Relaxed point defects in La2ZnO4 (Pnma)

Each is one defect in a periodic cell, named by the atoms that it adds and removes. Nearby atoms may have rearranged, and its site needn't be the most stable one. Unless it was free, the lattice is the bulk crystal's, which may come from another functional.

Hf in place of one La atom (HfLa23O48Zn12, charge +1), loosely relaxed in r2SCAN:
84
Lattice="0 0 11.0442 11.3891 0 0 0 11.5047 0" pbc="T T T"
O 2.85 4.744 0.446
O 2.852 8.681 0.447
O 2.531 0.958 0.588
La 4.364 2.858 1.04
La 4.402 6.709 1.029
La 4.369 10.568 1.042
O 5.836 0.962 1.175
O 5.851 4.774 1.181
O 5.849 8.646 1.181
Zn 9.373 2.695 1.261
Zn 9.255 6.712 1.268
Zn 9.375 10.729 1.261
O 11.182 10.89 1.849
O 11.18 2.535 1.851
O 11.044 6.711 1.879
La 1.106 4.751 2.131
La 1.103 8.673 2.13
Hf 1.16 0.96 2.312
O 2.47 6.712 2.643
O 2.4 2.631 2.728
O 2.4 10.792 2.729
O 8.283 2.856 2.819
O 8.285 10.565 2.819
O 8.214 6.712 2.857
La 6.833 0.956 3.336
La 6.822 4.783 3.342
La 6.821 8.642 3.34
O 5.287 2.861 3.535
O 5.285 10.56 3.537
O 5.319 6.712 3.559
O 0.369 0.959 4.215
Zn 3.547 6.712 4.22
Zn 3.544 2.772 4.255
O 0.188 4.769 4.286
O 0.189 8.656 4.286
Zn 3.542 10.65 4.257
La 10.127 2.854 4.492
La 10.1 6.714 4.492
La 10.125 10.568 4.494
O 8.601 0.96 5.102
O 8.586 4.767 5.095
O 8.584 8.659 5.095
O 2.816 6.711 5.919
O 2.832 2.861 5.958
O 2.829 10.563 5.959
La 1.299 4.796 6.548
La 1.296 8.625 6.548
La 1.322 0.963 6.592
O 11.197 2.87 6.648
O 11.199 10.556 6.649
O 11.199 6.71 6.668
Zn 7.822 0.96 6.786
Zn 7.838 4.776 6.792
Zn 7.837 8.649 6.792
O 6.055 0.961 7.444
O 6.074 4.778 7.469
O 6.073 8.646 7.47
La 4.57 2.873 7.715
La 4.592 6.712 7.675
La 4.572 10.552 7.714
O 3.178 4.808 8.191
O 3.178 8.617 8.19
O 3.162 0.96 8.297
O 8.853 0.96 8.375
O 8.87 4.793 8.385
O 8.87 8.632 8.385
La 10.267 2.872 8.868
La 10.265 6.713 8.88
La 10.266 10.551 8.869
O 0.346 0.959 9.013
O 0.375 4.791 9.101
O 0.377 8.633 9.102
Zn 2.042 0.96 9.846
Zn 2.138 4.775 9.774
Zn 2.14 8.649 9.775
O 5.483 2.867 9.915
O 5.502 6.714 9.887
O 5.481 10.556 9.915
La 6.986 0.957 10.026
La 6.989 4.787 10.035
La 6.991 8.639 10.035
O 8.5 6.712 10.63
O 8.547 2.85 10.653
O 8.548 10.575 10.654

Hf in place of one La atom (HfLa23O48Zn12, charge -1), loosely relaxed in r2SCAN:
84
Lattice="0 0 11.0442 11.3891 0 0 0 11.5047 0" pbc="T T T"
O 2.806 4.756 0.446
O 2.846 8.683 0.443
O 2.504 0.99 0.586
La 4.377 6.709 1.039
La 4.325 2.867 1.056
La 4.348 10.572 1.066
O 5.792 0.964 1.18
O 5.795 4.773 1.177
O 5.818 8.654 1.183
Zn 9.363 3.48 1.288
Zn 9.325 5.975 1.302
Zn 9.39 10.76 1.275
O 11.165 2.506 1.905
O 11.187 10.895 1.882
O 11.052 6.839 1.958
La 0.976 4.772 2.084
La 1.089 8.68 2.142
Hf 1.135 1.014 2.319
O 2.477 6.717 2.639
O 2.399 2.655 2.735
O 2.416 10.818 2.731
O 8.248 2.77 2.843
O 8.222 6.758 2.848
O 8.289 10.571 2.823
La 6.844 0.972 3.334
La 6.907 4.785 3.277
La 6.856 8.613 3.321
O 5.281 2.882 3.531
O 5.287 10.542 3.545
O 5.323 6.696 3.553
O 0.374 0.962 4.238
Zn 3.549 6.69 4.215
Zn 3.542 2.807 4.256
O 0.194 4.783 4.287
O 0.213 8.686 4.33
Zn 3.539 10.657 4.26
La 10.113 2.852 4.415
La 10.089 6.742 4.411
La 10.127 10.579 4.486
O 8.617 0.946 5.117
O 8.605 4.774 5.093
O 8.6 8.683 5.106
O 2.82 6.709 5.92
O 2.831 2.871 5.965
O 2.835 10.57 5.973
La 1.316 0.98 6.589
La 1.256 4.8 6.556
La 1.291 8.62 6.558
O 11.184 2.867 6.653
O 11.195 6.723 6.674
O 11.201 10.565 6.66
Zn 7.823 0.957 6.79
Zn 7.85 4.783 6.789
Zn 7.843 8.659 6.796
O 6.05 0.968 7.426
O 6.074 4.78 7.433
O 6.074 8.648 7.454
La 4.582 2.888 7.733
La 4.611 6.709 7.69
La 4.579 10.554 7.735
O 3.178 4.816 8.194
O 3.183 8.614 8.198
O 3.163 0.97 8.301
O 8.859 0.949 8.37
O 8.869 4.799 8.396
O 8.88 8.644 8.385
La 10.243 2.873 8.926
La 10.249 6.715 8.94
La 10.263 10.559 8.878
O 0.344 0.964 9.018
O 0.373 4.792 9.078
O 0.374 8.644 9.118
Zn 2.043 0.977 9.843
Zn 2.124 4.782 9.769
Zn 2.139 8.651 9.776
O 5.473 2.875 9.927
O 5.505 6.715 9.898
O 5.47 10.552 9.929
La 7.018 0.981 10.073
La 7.06 4.795 10.122
La 7.038 8.608 10.095
O 8.509 2.773 10.642
O 8.519 6.773 10.659
O 8.562 10.579 10.667

Hf in place of one La atom (HfLa23O48Zn12, atomic moments summing to 0.6 μB), loosely relaxed in r2SCAN:
84
Lattice="0 0 11.0442 11.3891 0 0 0 11.5047 0" pbc="T T T"
O 2.838 4.738 0.436
O 2.84 8.685 0.436
O 2.515 0.958 0.584
La 4.354 2.856 1.043
La 4.391 6.71 1.026
La 4.355 10.569 1.043
O 5.8 0.961 1.163
O 5.829 4.774 1.174
O 5.827 8.646 1.174
Zn 9.307 2.29 1.255
Zn 9.244 6.711 1.262
Zn 9.308 11.133 1.256
O 11.193 2.528 1.866
O 11.032 6.711 1.868
O 11.193 10.894 1.867
La 1.074 4.73 2.107
La 1.073 8.692 2.107
Hf 1.14 0.96 2.312
O 2.454 6.712 2.624
O 2.409 2.639 2.722
O 2.407 10.782 2.722
O 8.282 2.921 2.825
O 8.282 10.502 2.825
O 8.21 6.712 2.852
La 6.879 0.957 3.281
La 6.826 4.775 3.329
La 6.825 8.649 3.33
O 5.293 2.849 3.528
O 5.309 6.711 3.545
O 5.291 10.571 3.528
O 0.37 0.959 4.217
Zn 3.534 6.712 4.197
Zn 3.549 2.764 4.25
O 0.191 4.77 4.277
O 0.192 8.654 4.277
Zn 3.548 10.657 4.251
La 10.121 2.856 4.453
La 10.098 6.713 4.48
La 10.119 10.568 4.454
O 8.612 0.96 5.089
O 8.595 4.784 5.094
O 8.595 8.641 5.094
O 2.817 6.712 5.905
O 2.832 2.854 5.954
O 2.83 10.569 5.954
La 1.294 4.79 6.532
La 1.292 8.633 6.533
La 1.296 0.961 6.588
O 11.192 2.877 6.645
O 11.192 10.549 6.646
O 11.203 6.711 6.66
Zn 7.834 0.96 6.777
Zn 7.839 4.783 6.783
Zn 7.839 8.642 6.783
O 6.05 0.96 7.389
O 6.072 4.773 7.448
O 6.071 8.649 7.447
La 4.579 2.863 7.716
La 4.596 6.711 7.672
La 4.581 10.561 7.715
O 3.178 4.805 8.177
O 3.178 8.619 8.177
O 3.153 0.959 8.298
O 8.844 0.96 8.382
O 8.875 4.807 8.37
O 8.875 8.619 8.37
La 10.251 2.879 8.89
La 10.264 6.713 8.875
La 10.252 10.545 8.893
O 0.336 0.96 9.004
O 0.378 4.793 9.095
O 0.38 8.632 9.097
Zn 2.027 0.96 9.844
Zn 2.143 4.774 9.761
Zn 2.145 8.65 9.762
O 5.481 2.854 9.911
O 5.482 6.713 9.881
O 5.478 10.569 9.91
La 6.996 4.773 10.045
La 6.997 8.653 10.047
La 7.025 0.957 10.076
O 8.537 2.933 10.64
O 8.494 6.712 10.621
O 8.539 10.491 10.641

Hf in place of one La atom (HfLa23O48Zn12, charge +1), relaxed in HSE06:
84
Lattice="0 0 11.0442 11.3891 0 0 0 11.5047 0" pbc="T T T"
O 2.837 4.743 0.456
O 2.839 8.678 0.457
O 2.527 0.956 0.588
La 4.375 2.859 1.046
La 4.412 6.706 1.033
La 4.378 10.569 1.047
O 5.834 0.961 1.162
O 5.851 4.776 1.169
O 5.847 8.644 1.169
Zn 9.399 2.709 1.252
Zn 9.297 6.707 1.255
Zn 9.4 10.717 1.253
O 11.2 2.547 1.869
O 11.08 6.708 1.895
O 11.201 10.88 1.867
La 1.131 4.754 2.167
La 1.128 8.666 2.167
Hf 1.172 0.959 2.322
O 2.422 2.624 2.741
O 2.504 6.709 2.659
O 2.421 10.797 2.742
O 8.3 2.861 2.81
O 8.24 6.71 2.838
O 8.3 10.565 2.81
La 6.851 0.959 3.309
La 6.845 4.787 3.315
La 6.846 8.638 3.313
O 5.317 2.867 3.526
O 5.316 10.559 3.528
O 5.356 6.711 3.55
O 0.358 0.958 4.218
Zn 3.589 6.708 4.234
Zn 3.576 2.777 4.266
O 0.182 4.771 4.301
O 0.184 8.653 4.301
Zn 3.575 10.651 4.267
La 10.128 2.855 4.493
La 10.102 6.711 4.488
La 10.126 10.568 4.493
O 8.583 0.958 5.092
O 8.568 4.771 5.088
O 8.567 8.654 5.088
O 2.835 6.71 5.927
O 2.849 2.865 5.968
O 2.847 10.565 5.968
La 1.325 0.962 6.592
O 11.204 2.871 6.637
La 1.299 4.797 6.554
La 1.298 8.627 6.553
O 11.207 10.557 6.637
O 11.207 6.71 6.655
Zn 7.783 0.956 6.772
Zn 7.798 4.782 6.78
Zn 7.798 8.645 6.78
O 6.021 0.96 7.455
O 6.039 4.782 7.477
O 6.039 8.642 7.479
La 4.548 2.875 7.745
La 4.568 6.711 7.706
La 4.551 10.551 7.743
O 3.153 4.811 8.209
O 3.153 8.617 8.208
O 3.142 0.959 8.305
O 8.828 0.959 8.357
O 8.847 4.796 8.367
O 8.847 8.63 8.368
La 10.242 2.872 8.836
La 10.24 10.552 8.837
La 10.244 6.713 8.85
O 0.319 0.958 8.993
O 0.341 4.792 9.092
O 0.343 8.634 9.092
Zn 2.099 4.78 9.788
Zn 2.101 8.646 9.789
Zn 2.009 0.956 9.852
O 5.491 2.868 9.926
O 5.509 6.713 9.899
O 5.488 10.557 9.927
La 6.984 0.956 10.02
La 6.986 4.792 10.027
La 6.988 8.638 10.028
O 8.561 2.854 10.643
O 8.518 6.71 10.621
O 8.562 10.575 10.644

Hf in place of one La atom (HfLa23O48Zn12, charge -1), relaxed in HSE06:
84
Lattice="0 0 11.0442 11.3891 0 0 0 11.5047 0" pbc="T T T"
O 2.794 4.749 0.456
O 2.83 8.677 0.456
O 2.506 0.984 0.588
La 4.345 2.87 1.07
La 4.389 6.708 1.051
La 4.365 10.565 1.073
O 5.79 0.963 1.173
O 5.802 4.779 1.166
O 5.821 8.646 1.175
Zn 9.374 3.47 1.266
Zn 9.355 6.014 1.279
Zn 9.417 10.758 1.262
O 11.188 2.519 1.935
O 11.207 10.88 1.9
O 11.085 6.843 1.979
La 0.999 4.776 2.115
La 1.114 8.672 2.181
Hf 1.145 1.013 2.334
O 2.512 6.712 2.658
O 2.441 10.823 2.744
O 2.431 2.635 2.752
O 8.266 2.776 2.838
O 8.246 6.762 2.845
O 8.308 10.574 2.813
La 6.868 0.975 3.305
La 6.931 4.79 3.251
La 6.882 8.617 3.291
O 5.315 2.885 3.531
O 5.364 6.699 3.55
O 5.317 10.545 3.538
O 0.367 0.956 4.247
Zn 3.594 6.69 4.233
Zn 3.579 2.808 4.276
O 0.195 4.779 4.294
O 0.21 8.682 4.345
Zn 3.573 10.658 4.275
La 10.124 2.848 4.414
La 10.106 6.736 4.416
La 10.137 10.579 4.488
O 8.602 0.94 5.107
O 8.591 4.775 5.081
O 8.587 8.676 5.096
O 2.838 6.713 5.931
O 2.845 2.869 5.98
O 2.851 10.576 5.986
La 1.309 0.978 6.597
O 11.191 2.868 6.644
La 1.256 4.801 6.551
La 1.287 8.624 6.557
O 11.208 6.724 6.673
O 11.204 10.566 6.655
Zn 7.781 0.951 6.773
Zn 7.814 4.788 6.771
Zn 7.801 8.651 6.779
O 6.012 0.966 7.431
O 6.038 4.786 7.431
O 6.035 8.641 7.452
La 4.581 6.707 7.719
La 4.561 2.891 7.759
La 4.56 10.55 7.768
O 3.151 4.817 8.211
O 3.153 8.615 8.216
O 3.14 0.968 8.311
O 8.832 0.942 8.35
O 8.845 4.804 8.377
O 8.852 8.646 8.364
La 10.236 10.558 8.848
La 10.215 2.869 8.885
La 10.224 6.72 8.909
O 0.317 0.962 9.003
O 0.341 4.791 9.063
O 0.34 8.644 9.108
Zn 2.087 4.78 9.781
Zn 2.099 8.647 9.793
Zn 2.008 0.971 9.853
O 5.475 2.879 9.933
O 5.513 6.707 9.906
O 5.478 10.559 9.938
La 7.011 0.988 10.07
La 7.053 4.794 10.112
La 7.027 8.611 10.089
O 8.518 2.775 10.615
O 8.52 6.783 10.632
O 8.572 10.585 10.656

Hf in place of one La atom (HfLa23O48Zn12, atomic moments summing to 0.6 μB), relaxed in HSE06:
84
Lattice="0 0 11.0442 11.3891 0 0 0 11.5047 0" pbc="T T T"
O 2.824 4.734 0.447
O 2.824 8.681 0.447
O 2.513 0.952 0.582
La 4.362 2.858 1.049
La 4.404 6.71 1.033
La 4.361 10.565 1.049
O 5.795 0.958 1.152
Zn 9.329 2.328 1.246
O 5.827 4.776 1.164
Zn 9.295 6.707 1.243
O 5.826 8.648 1.164
Zn 9.328 11.095 1.246
O 11.21 2.543 1.891
O 11.075 6.708 1.887
O 11.209 10.882 1.89
La 1.102 4.733 2.144
La 1.102 8.687 2.145
Hf 1.152 0.958 2.323
O 2.49 6.707 2.645
O 2.434 2.626 2.737
O 2.432 10.788 2.737
O 8.297 2.918 2.828
O 8.24 6.71 2.828
O 8.295 10.502 2.827
La 6.904 0.959 3.253
La 6.853 4.777 3.304
La 6.853 8.647 3.303
O 5.324 2.856 3.52
O 5.345 6.709 3.546
O 5.324 10.572 3.52
O 0.362 0.957 4.226
Zn 3.574 6.707 4.22
Zn 3.586 2.769 4.262
O 0.193 4.771 4.294
O 0.194 8.651 4.293
Zn 3.585 10.659 4.261
La 10.128 10.564 4.449
La 10.129 2.859 4.451
La 10.104 6.712 4.474
O 8.599 0.956 5.079
O 8.58 4.793 5.086
O 8.579 8.634 5.086
O 2.832 6.711 5.921
O 2.85 2.86 5.963
O 2.849 10.573 5.962
La 1.295 4.79 6.541
La 1.294 8.637 6.54
La 1.303 0.961 6.59
O 11.202 2.875 6.633
O 11.217 6.713 6.648
O 11.204 10.552 6.633
Zn 7.789 0.956 6.759
Zn 7.791 4.794 6.767
Zn 7.792 8.637 6.766
O 6.016 0.96 7.41
O 6.031 4.781 7.456
O 6.032 8.647 7.457
La 4.556 2.867 7.742
La 4.567 6.714 7.708
La 4.556 10.561 7.74
O 3.149 4.807 8.2
O 3.149 8.625 8.198
O 3.135 0.96 8.302
O 8.848 4.809 8.346
O 8.848 8.62 8.346
O 8.821 0.957 8.358
La 10.239 6.714 8.839
La 10.225 2.88 8.851
La 10.226 10.545 8.853
O 0.313 0.959 8.984
O 0.338 4.793 9.091
O 0.339 8.634 9.09
Zn 1.997 0.956 9.847
Zn 2.097 4.776 9.778
Zn 2.098 8.649 9.777
O 5.485 2.856 9.92
O 5.488 6.711 9.893
O 5.485 10.571 9.92
La 6.996 4.774 10.038
La 6.996 8.651 10.039
La 7.023 0.96 10.068
O 8.547 2.929 10.616
O 8.515 6.71 10.609
O 8.545 10.492 10.616
